Relaxed structures from a DFT study of a free-standing 2.96 nm thick (110) film of IrAl (Pm-3m); 14 atomic layers

They can include metastable forms, forms that only their symmetry keeps from distorting, and reference structures, such as a clean host or a free molecule. Many lattices were held, and may come from another functional.

A film (14 Al and 14 Ir atoms), relaxed in PBEsol:
28
Lattice="2.994 0 0 0 4.2341 0 0 0 42.5" pbc="T T F"
Al 1.497 0 7.349
Ir 0 2.117 7.599
Al 1.497 2.117 9.578
Ir 0 0 9.671
Al 1.497 0 11.711
Ir 0 2.117 11.756
Al 1.497 2.117 13.834
Ir 0 0 13.862
Al 1.497 0 15.954
Ir 0 2.117 15.969
Ir 0 0 18.078
Al 1.497 2.117 18.072
Al 1.497 0 20.191
Ir 0 2.117 20.192
Ir 0 0 22.308
Al 1.497 2.117 22.309
Al 1.497 0 24.428
Ir 0 2.117 24.422
Ir 0 0 26.531
Al 1.497 2.117 26.546
Ir 0 2.117 28.638
Al 1.497 0 28.666
Ir 0 0 30.744
Al 1.497 2.117 30.789
Ir 0 2.117 32.829
Al 1.497 0 32.922
Ir 0 0 34.901
Al 1.497 2.117 35.151

A film (14 Al and 14 Ir atoms), relaxed in r2SCAN:
28
Lattice="2.994 0 0 0 4.2341 0 0 0 42.5" pbc="T T F"
Al 1.497 0 7.363
Ir 0 2.117 7.588
Al 1.497 2.117 9.568
Ir 0 0 9.672
Al 1.497 0 11.71
Ir 0 2.117 11.755
Al 1.497 2.117 13.833
Ir 0 0 13.863
Al 1.497 0 15.955
Ir 0 2.117 15.97
Ir 0 0 18.08
Al 1.497 2.117 18.074
Al 1.497 0 20.192
Ir 0 2.117 20.193
Ir 0 0 22.307
Al 1.497 2.117 22.308
Al 1.497 0 24.426
Ir 0 2.117 24.42
Ir 0 0 26.53
Al 1.497 2.117 26.545
Ir 0 2.117 28.637
Al 1.497 0 28.667
Ir 0 0 30.745
Al 1.497 2.117 30.79
Ir 0 2.117 32.828
Al 1.497 0 32.932
Ir 0 0 34.912
Al 1.497 2.117 35.137
